Relaxed structures from a DFT study of Ti on Mo's site at the top of the slip by 1/2[1-11] on (110) in Mo (Im-3m)

They can include metastable forms and reference structures, such as a clean host or a free molecule. Learned potentials proposed many of the starting structures, and made any amorphous part.

A guest at one site (Mo119Ti), relaxed in r2SCAN with the slip held:
120
Lattice="7.2765 -5.1453 0 1.8191 10.2905 0 0.4548 -1.2863 22.4573" pbc="T T T"
Mo 5.457 -3.859 1.025
Mo 1.819 -1.286 1.025
Mo 4.548 -1.287 1.027
Mo 7.278 -1.286 1.025
Mo 0.909 1.286 1.026
Mo 3.639 1.287 1.025
Mo 6.367 1.286 1.028
Mo 2.729 3.859 1.026
Mo 5.458 3.859 1.023
Mo 8.186 3.859 1.026
Mo 1.819 6.432 1.022
Mo 4.547 6.431 1.028
Mo 7.277 -5.145 3.254
Mo 3.639 -2.572 3.251
Mo 6.367 -2.573 3.253
Mo 2.728 0 3.254
Mo 5.458 0 3.25
Mo 8.187 -0.002 3.257
Mo 1.819 2.573 3.254
Mo 4.546 2.573 3.256
Mo 7.277 2.572 3.25
Mo 3.639 5.147 3.251
Mo 6.368 5.144 3.256
Mo 2.727 7.719 3.257
Mo 5.456 -3.858 5.48
Mo 1.823 -1.288 5.479
Mo 4.548 -1.286 5.483
Mo 7.272 -1.285 5.48
Mo 0.909 1.286 5.481
Mo 3.64 1.285 5.48
Mo 6.367 1.289 5.482
Mo 2.725 3.854 5.49
Mo 5.457 3.859 5.484
Mo 8.19 3.863 5.49
Mo 1.819 6.431 5.483
Mo 4.547 6.429 5.482
Mo 7.279 -5.155 7.697
Mo 3.644 -2.573 7.695
Mo 6.373 -2.578 7.715
Mo 2.722 0.006 7.713
Mo 5.452 0 7.695
Mo 8.181 0.003 7.704
Mo 1.817 2.582 7.698
Mo 4.547 2.574 7.703
Mo 7.272 2.568 7.704
Mo 3.642 5.149 7.705
Mo 6.368 5.144 7.703
Mo 2.733 7.715 7.704
Mo 5.446 -3.864 9.934
Mo 1.84 -1.324 9.926
Mo 4.546 -1.285 9.922
Mo 7.255 -1.248 9.927
Ti 0.913 1.286 9.939
Mo 3.65 1.292 9.933
Mo 6.362 1.289 9.916
Mo 2.717 3.856 9.926
Mo 5.458 3.859 9.93
Mo 8.197 3.861 9.927
Mo 1.819 6.43 9.927
Mo 4.552 6.43 9.917
Mo 7.729 1.282 12.35
Mo 2.269 9.013 12.35
Mo 6.816 -3.849 12.356
Mo 3.185 -1.279 12.356
Mo 5.911 -1.294 12.355
Mo 2.278 1.278 12.356
Mo 5.013 1.287 12.359
Mo 1.369 3.852 12.351
Mo 4.094 3.852 12.353
Mo 6.821 3.864 12.354
Mo 3.186 6.436 12.351
Mo 5.903 6.429 12.358
Mo 5.003 -2.571 14.577
Mo 7.731 -2.571 14.58
Mo 1.365 -0.002 14.581
Mo 4.093 -0.001 14.575
Mo 6.825 -0.001 14.575
Mo 3.182 2.572 14.573
Mo 5.914 2.574 14.575
Mo 8.64 2.572 14.573
Mo 2.275 5.146 14.572
Mo 5 5.144 14.576
Mo 7.733 5.146 14.571
Mo 4.09 7.72 14.575
Mo 6.821 -3.858 16.798
Mo 3.184 -1.287 16.799
Mo 5.911 -1.286 16.798
Mo 2.275 1.286 16.797
Mo 5.002 1.287 16.797
Mo 7.732 1.286 16.796
Mo 1.366 3.857 16.796
Mo 4.094 3.859 16.796
Mo 6.822 3.859 16.797
Mo 3.182 6.432 16.796
Mo 5.912 6.431 16.796
Mo 2.273 9.006 16.795
Mo 5.002 -2.573 19.027
Mo 7.732 -2.572 19.025
Mo 1.364 -0.001 19.027
Mo 4.093 0 19.026
Mo 6.822 -0.001 19.026
Mo 3.184 2.573 19.028
Mo 5.912 2.573 19.026
Mo 8.64 2.572 19.028
Mo 2.274 5.146 19.027
Mo 5.002 5.145 19.027
Mo 7.731 5.146 19.026
Mo 4.092 7.718 19.025
Mo 6.821 -3.859 21.254
Mo 3.183 -1.287 21.255
Mo 5.913 -1.286 21.253
Mo 2.274 1.287 21.253
Mo 5.004 1.286 21.255
Mo 7.731 1.288 21.252
Mo 1.364 3.859 21.255
Mo 4.094 3.858 21.253
Mo 6.821 3.858 21.255
Mo 3.184 6.43 21.255
Mo 5.911 6.432 21.254
Mo 2.274 9.005 21.253

A guest at one site (Mo119Ti), relaxed in r2SCAN with the slip held:
120
Lattice="7.2765 -5.1453 0 1.8191 10.2905 0 0.4548 -1.2863 22.4573" pbc="T T T"
Mo 5.457 -3.859 1.025
Mo 1.819 -1.286 1.025
Mo 4.548 -1.287 1.024
Mo 7.278 -1.288 1.028
Mo 0.91 1.286 1.027
Mo 3.637 1.287 1.028
Mo 6.366 1.285 1.023
Mo 2.729 3.86 1.023
Mo 5.459 3.858 1.028
Mo 8.185 3.859 1.027
Mo 1.818 6.433 1.028
Mo 4.547 6.432 1.023
Mo 7.277 -5.145 3.251
Mo 3.638 -2.572 3.253
Mo 6.365 -2.572 3.251
Mo 2.731 -0.003 3.25
Mo 5.459 0.001 3.254
Mo 8.186 0 3.256
Mo 1.817 2.569 3.262
Mo 4.548 2.573 3.255
Mo 7.278 2.576 3.262
Mo 3.637 5.144 3.254
Mo 6.365 5.148 3.251
Mo 2.73 7.717 3.251
Mo 5.463 -3.863 5.489
Mo 1.814 -1.283 5.489
Mo 4.548 -1.289 5.476
Mo 7.274 -1.284 5.484
Mo 0.915 1.291 5.47
Mo 3.644 1.284 5.482
Mo 6.363 1.282 5.484
Mo 2.732 3.863 5.484
Mo 5.452 3.862 5.482
Mo 8.181 3.853 5.47
Mo 1.822 6.429 5.484
Mo 4.547 6.435 5.476
Ti 7.276 -5.145 7.699
Mo 3.638 -2.573 7.707
Mo 6.363 -2.56 7.704
Mo 2.743 -0.002 7.7
Mo 5.453 -0.007 7.704
Mo 8.186 0 7.704
Mo 1.819 2.568 7.702
Mo 4.548 2.573 7.703
Mo 7.277 2.577 7.701
Mo 6.353 5.148 7.699
Mo 3.643 5.152 7.706
Mo 2.732 7.705 7.705
Mo 5.47 -3.874 9.916
Mo 1.806 -1.272 9.915
Mo 4.548 -1.294 9.934
Mo 7.276 -1.291 9.921
Mo 0.921 1.28 9.944
Mo 3.645 1.276 9.921
Mo 6.362 1.283 9.92
Mo 2.733 3.864 9.92
Mo 5.451 3.867 9.921
Mo 8.178 3.869 9.944
Mo 1.818 6.435 9.921
Mo 4.548 6.439 9.934
Mo 5.001 1.285 12.348
Mo 1.361 3.858 12.349
Mo 4.095 3.861 12.35
Mo 6.811 -3.865 12.365
Mo 3.181 -1.288 12.355
Mo 5.912 -1.282 12.356
Mo 2.268 1.299 12.354
Mo 7.735 1.286 12.351
Mo 6.827 3.846 12.353
Mo 3.184 6.428 12.356
Mo 5.916 6.434 12.358
Mo 2.284 9.009 12.367
Mo 5.001 -2.572 14.575
Mo 7.729 -2.572 14.576
Mo 1.364 0 14.576
Mo 4.091 0.001 14.573
Mo 6.821 0.001 14.573
Mo 3.183 2.572 14.573
Mo 5.913 2.573 14.574
Mo 8.643 2.572 14.576
Mo 2.274 5.144 14.575
Mo 5.005 5.144 14.572
Mo 7.732 5.146 14.578
Mo 4.095 7.717 14.577
Mo 6.821 -3.86 16.797
Mo 3.183 -1.286 16.797
Mo 5.912 -1.285 16.798
Mo 2.274 1.288 16.798
Mo 5.002 1.286 16.796
Mo 7.731 1.286 16.797
Mo 1.364 3.859 16.796
Mo 4.094 3.859 16.797
Mo 6.821 3.857 16.796
Mo 3.184 6.431 16.796
Mo 5.912 6.432 16.799
Mo 2.275 9.005 16.799
Mo 5.003 -2.573 19.026
Mo 7.732 -2.572 19.028
Mo 1.364 -0.001 19.027
Mo 4.094 0.001 19.028
Mo 6.822 0 19.026
Mo 3.183 2.572 19.026
Mo 5.912 2.573 19.028
Mo 8.64 2.572 19.027
Mo 2.274 5.145 19.028
Mo 5.002 5.144 19.026
Mo 7.731 5.146 19.028
Mo 4.093 7.718 19.028
Mo 6.822 -3.859 21.254
Mo 3.184 -1.287 21.254
Mo 5.913 -1.286 21.256
Mo 2.274 1.286 21.254
Mo 5.002 1.286 21.251
Mo 7.731 1.287 21.254
Mo 1.364 3.859 21.251
Mo 4.093 3.859 21.256
Mo 6.821 3.859 21.254
Mo 3.182 6.431 21.254
Mo 5.912 6.432 21.255
Mo 2.274 9.005 21.255

A guest at one site (Mo119Ti), relaxed in r2SCAN with the slip held:
120
Lattice="7.2765 -5.1453 0 1.8191 10.2905 0 0.4548 -1.2863 22.4573" pbc="T T T"
Mo 5.455 -3.857 1.023
Mo 1.822 -1.287 1.023
Mo 4.547 -1.286 1.027
Mo 7.274 -1.286 1.023
Mo 0.91 1.286 1.025
Mo 3.64 1.285 1.023
Mo 6.368 1.288 1.027
Mo 2.726 3.855 1.034
Mo 5.457 3.859 1.027
Mo 8.189 3.862 1.034
Mo 1.819 6.432 1.028
Mo 4.547 6.43 1.027
Mo 7.272 -5.151 3.244
Mo 3.639 -2.57 3.247
Mo 5.457 -0.002 3.247
Mo 1.824 2.579 3.244
Mo 6.374 -2.578 3.262
Mo 2.721 0.005 3.262
Mo 8.184 0.003 3.255
Mo 4.551 2.571 3.254
Mo 7.272 2.568 3.256
Mo 6.364 5.146 3.255
Mo 3.643 5.15 3.256
Mo 2.731 7.715 3.256
Mo 5.442 -3.856 5.48
Mo 1.825 -1.298 5.482
Mo 4.548 -1.287 5.483
Mo 7.27 -1.274 5.483
Ti 0.909 1.287 5.484
Mo 3.654 1.283 5.48
Mo 6.362 1.28 5.482
Mo 2.726 3.853 5.483
Mo 5.457 3.859 5.483
Mo 8.189 3.864 5.483
Mo 1.819 6.432 5.482
Mo 4.553 6.438 5.482
Mo 7.27 -5.149 7.715
Mo 3.637 -2.57 7.71
Mo 6.373 -2.58 7.698
Mo 2.723 0.007 7.697
Mo 5.458 -0.002 7.71
Mo 8.182 0.002 7.702
Mo 1.826 2.576 7.715
Mo 4.553 2.57 7.704
Mo 7.273 2.567 7.701
Mo 6.362 5.148 7.704
Mo 3.642 5.15 7.701
Mo 2.733 7.715 7.703
Mo 5.452 -3.852 9.933
Mo 1.82 -1.283 9.928
Mo 4.548 -1.287 9.922
Mo 7.276 -1.289 9.927
Mo 0.909 1.286 9.933
Mo 3.644 1.279 9.932
Mo 6.369 1.286 9.925
Mo 2.725 3.857 9.908
Mo 5.457 3.859 9.92
Mo 8.19 3.861 9.908
Mo 1.819 6.432 9.92
Mo 4.546 6.432 9.925
Mo 1.366 3.86 12.347
Mo 4.094 3.854 12.348
Mo 6.822 3.863 12.349
Mo 2.273 9.003 12.346
Mo 6.822 -3.858 12.36
Mo 3.185 -1.285 12.358
Mo 5.909 -1.287 12.356
Mo 2.274 1.287 12.358
Mo 5.004 1.289 12.36
Mo 7.731 1.287 12.354
Mo 3.184 6.43 12.354
Mo 5.911 6.428 12.359
Mo 5.002 -2.572 14.577
Mo 7.732 -2.573 14.574
Mo 1.363 0 14.576
Mo 4.093 0 14.576
Mo 6.823 -0.002 14.575
Mo 3.183 2.574 14.576
Mo 5.913 2.573 14.574
Mo 8.64 2.573 14.574
Mo 2.275 5.145 14.573
Mo 5.003 5.146 14.575
Mo 7.732 5.145 14.574
Mo 4.091 7.719 14.573
Mo 6.821 -3.859 16.798
Mo 3.183 -1.286 16.798
Mo 5.913 -1.286 16.797
Mo 2.274 1.286 16.797
Mo 5.004 1.287 16.798
Mo 7.732 1.287 16.795
Mo 1.365 3.859 16.798
Mo 4.093 3.858 16.796
Mo 6.821 3.859 16.798
Mo 3.183 6.431 16.798
Mo 5.911 6.431 16.796
Mo 2.274 9.004 16.796
Mo 5.003 -2.573 19.028
Mo 7.732 -2.573 19.027
Mo 1.364 0 19.027
Mo 4.093 0 19.027
Mo 6.822 0 19.029
Mo 3.184 2.572 19.028
Mo 5.912 2.573 19.024
Mo 8.64 2.573 19.027
Mo 2.274 5.146 19.024
Mo 5.002 5.145 19.029
Mo 7.731 5.145 19.026
Mo 4.092 7.718 19.027
Mo 6.822 -3.859 21.255
Mo 3.183 -1.286 21.254
Mo 5.912 -1.287 21.252
Mo 2.274 1.286 21.256
Mo 5.001 1.287 21.257
Mo 7.731 1.285 21.252
Mo 1.366 3.858 21.257
Mo 4.093 3.86 21.252
Mo 6.823 3.859 21.257
Mo 3.183 6.433 21.257
Mo 5.912 6.432 21.252
Mo 2.273 9.004 21.256

A guest at one site (Mo119Ti), relaxed in r2SCAN with the slip held:
120
Lattice="7.2765 -5.1453 0 1.8191 10.2905 0 0.4548 -1.2863 22.4573" pbc="T T T"
Mo 5.464 -3.863 1.033
Mo 1.813 -1.282 1.032
Mo 4.547 -1.288 1.02
Mo 7.274 -1.284 1.027
Mo 0.914 1.293 1.015
Mo 3.641 1.285 1.027
Mo 6.363 1.281 1.028
Mo 2.733 3.864 1.028
Mo 5.454 3.86 1.027
Mo 8.182 3.853 1.015
Mo 1.822 6.429 1.027
Mo 4.549 6.434 1.02
Ti 7.276 -5.145 3.253
Mo 3.638 -2.573 3.253
Mo 6.361 -2.56 3.253
Mo 2.742 -0.002 3.252
Mo 5.452 -0.006 3.253
Mo 8.186 0 3.253
Mo 1.816 2.568 3.253
Mo 4.548 2.573 3.253
Mo 7.28 2.577 3.253
Mo 6.353 5.148 3.252
Mo 3.644 5.152 3.254
Mo 2.735 7.706 3.253
Mo 5.464 -3.864 5.475
Mo 1.812 -1.281 5.475
Mo 4.547 -1.289 5.488
Mo 7.273 -1.284 5.481
Mo 0.915 1.293 5.491
Mo 3.641 1.285 5.482
Mo 6.363 1.281 5.48
Mo 2.732 3.864 5.48
Mo 5.455 3.86 5.482
Mo 8.181 3.852 5.491
Mo 1.822 6.429 5.481
Mo 4.549 6.434 5.488
Mo 7.277 -5.145 7.706
Mo 3.638 -2.573 7.705
Mo 6.366 -2.572 7.706
Mo 2.731 -0.002 7.706
Mo 5.457 0.001 7.704
Mo 8.186 0 7.702
Mo 1.816 2.57 7.696
Mo 4.548 2.573 7.702
Mo 7.279 2.575 7.696
Mo 3.638 5.144 7.704
Mo 6.365 5.148 7.706
Mo 2.73 7.717 7.706
Mo 5.458 -3.859 9.925
Mo 1.819 -1.287 9.924
Mo 4.549 -1.287 9.927
Mo 7.277 -1.285 9.921
Mo 0.91 1.289 9.922
Mo 3.635 1.29 9.922
Mo 6.366 1.286 9.93
Mo 2.73 3.86 9.929
Mo 5.46 3.855 9.922
Mo 8.186 3.856 9.922
Mo 1.818 6.431 9.921
Mo 4.546 6.432 9.928
Mo 6.824 -3.86 12.353
Mo 3.183 -1.288 12.354
Mo 5.914 -1.286 12.355
Mo 2.277 1.285 12.355
Mo 5.003 1.283 12.356
Mo 7.731 1.289 12.359
Mo 1.364 3.856 12.357
Mo 4.093 3.862 12.357
Mo 6.82 3.861 12.353
Mo 3.181 6.43 12.353
Mo 5.912 6.434 12.355
Mo 2.273 9.005 12.355
Mo 5.003 -2.573 14.574
Mo 7.732 -2.572 14.577
Mo 1.365 -0.001 14.575
Mo 4.094 0 14.577
Mo 6.822 0 14.575
Mo 3.184 2.572 14.575
Mo 5.911 2.573 14.577
Mo 8.64 2.573 14.575
Mo 2.274 5.145 14.577
Mo 5.002 5.145 14.574
Mo 7.731 5.146 14.576
Mo 4.092 7.718 14.576
Mo 6.822 -3.859 16.796
Mo 3.184 -1.286 16.797
Mo 5.913 -1.286 16.799
Mo 2.274 1.286 16.798
Mo 5.003 1.286 16.794
Mo 7.731 1.287 16.798
Mo 1.365 3.858 16.795
Mo 4.092 3.859 16.799
Mo 6.821 3.859 16.796
Mo 3.183 6.432 16.796
Mo 5.912 6.432 16.798
Mo 2.274 9.005 16.797
Mo 5.002 -2.574 19.025
Mo 7.732 -2.574 19.03
Mo 1.365 0 19.029
Mo 4.092 0.001 19.029
Mo 6.821 -0.001 19.025
Mo 3.184 2.574 19.025
Mo 5.914 2.572 19.03
Mo 8.64 2.573 19.029
Mo 2.273 5.147 19.03
Mo 5.002 5.146 19.025
Mo 7.732 5.145 19.027
Mo 4.093 7.718 19.027
Mo 6.819 -3.858 21.252
Mo 3.185 -1.288 21.252
Mo 5.913 -1.285 21.255
Mo 2.272 1.283 21.262
Mo 5.002 1.286 21.256
Mo 7.734 1.29 21.262
Mo 1.365 3.859 21.256
Mo 4.092 3.858 21.255
Mo 6.82 3.861 21.252
Mo 3.186 6.431 21.252
Mo 5.912 6.432 21.254
Mo 2.274 9.004 21.253

A guest at one site (Mo119Ti), relaxed in r2SCAN with the slip held:
120
Lattice="7.2765 -5.1453 0 1.8191 10.2905 0 0.4548 -1.2863 22.4573" pbc="T T T"
Mo 5.444 -3.857 1.025
Mo 1.826 -1.298 1.025
Mo 4.548 -1.286 1.025
Mo 7.27 -1.274 1.026
Ti 0.91 1.287 1.023
Mo 3.652 1.285 1.025
Mo 6.361 1.28 1.025
Mo 2.725 3.854 1.025
Mo 5.457 3.859 1.026
Mo 8.19 3.863 1.026
Mo 1.819 6.431 1.025
Mo 4.553 6.438 1.026
Mo 6.374 -2.577 3.245
Mo 2.722 0.004 3.245
Mo 7.272 -5.152 3.262
Mo 3.64 -2.571 3.258
Mo 5.456 -0.002 3.258
Mo 8.183 0.003 3.252
Mo 1.824 2.579 3.262
Mo 4.55 2.571 3.252
Mo 7.273 2.567 3.25
Mo 6.365 5.147 3.252
Mo 3.642 5.151 3.25
Mo 2.731 7.715 3.251
Mo 5.456 -3.857 5.485
Mo 1.821 -1.287 5.485
Mo 4.548 -1.286 5.483
Mo 7.274 -1.285 5.484
Mo 0.909 1.286 5.483
Mo 3.64 1.285 5.485
Mo 6.368 1.288 5.482
Mo 2.725 3.856 5.475
Mo 5.457 3.859 5.48
Mo 8.189 3.862 5.475
Mo 1.819 6.432 5.48
Mo 4.547 6.429 5.482
Mo 7.277 -5.145 7.703
Mo 3.638 -2.572 7.706
Mo 6.367 -2.573 7.705
Mo 2.728 0.001 7.705
Mo 5.457 0 7.706
Mo 8.187 -0.001 7.702
Mo 1.819 2.573 7.703
Mo 4.546 2.574 7.702
Mo 7.276 2.572 7.706
Mo 3.639 5.146 7.707
Mo 6.369 5.144 7.702
Mo 2.728 7.718 7.701
Mo 5.458 -3.859 9.924
Mo 1.819 -1.287 9.925
Mo 4.548 -1.287 9.923
Mo 7.278 -1.285 9.925
Mo 0.909 1.286 9.925
Mo 3.638 1.288 9.925
Mo 6.366 1.287 9.922
Mo 2.728 3.859 9.925
Mo 5.458 3.859 9.929
Mo 8.186 3.858 9.925
Mo 1.819 6.432 9.93
Mo 4.549 6.429 9.923
Mo 6.822 -3.859 12.354
Mo 3.183 -1.286 12.355
Mo 5.913 -1.287 12.353
Mo 2.275 1.287 12.354
Mo 5.004 1.286 12.355
Mo 7.732 1.285 12.355
Mo 1.365 3.858 12.357
Mo 4.093 3.86 12.355
Mo 6.822 3.859 12.358
Mo 3.183 6.433 12.358
Mo 5.911 6.432 12.353
Mo 2.274 9.005 12.355
Mo 5.003 -2.573 14.576
Mo 7.732 -2.573 14.575
Mo 1.364 0 14.576
Mo 4.093 0 14.575
Mo 6.822 0 14.577
Mo 3.184 2.572 14.576
Mo 5.912 2.573 14.573
Mo 8.641 2.573 14.576
Mo 2.274 5.145 14.573
Mo 5.002 5.145 14.577
Mo 7.731 5.145 14.575
Mo 4.093 7.718 14.575
Mo 6.822 -3.859 16.797
Mo 3.184 -1.286 16.797
Mo 5.912 -1.286 16.795
Mo 2.274 1.286 16.798
Mo 5.002 1.287 16.799
Mo 7.731 1.285 16.796
Mo 1.365 3.858 16.8
Mo 4.093 3.86 16.796
Mo 6.823 3.859 16.799
Mo 3.183 6.433 16.8
Mo 5.912 6.432 16.795
Mo 2.274 9.004 16.799
Mo 5.003 -2.573 19.027
Mo 7.729 -2.572 19.025
Mo 1.364 0 19.026
Mo 4.095 -0.002 19.025
Mo 6.823 0.001 19.028
Mo 3.181 2.569 19.034
Mo 5.912 2.573 19.029
Mo 8.644 2.576 19.034
Mo 2.274 5.145 19.029
Mo 5.002 5.144 19.028
Mo 7.73 5.147 19.025
Mo 4.095 7.717 19.025
Mo 5.911 -1.288 21.249
Mo 2.278 1.293 21.244
Mo 5.913 6.434 21.248
Mo 2.269 8.997 21.244
Mo 6.828 -3.863 21.261
Mo 3.177 -1.282 21.261
Mo 5.005 1.285 21.255
Mo 7.728 1.281 21.257
Mo 1.362 3.861 21.256
Mo 4.097 3.864 21.256
Mo 6.819 3.86 21.255
Mo 3.186 6.429 21.255
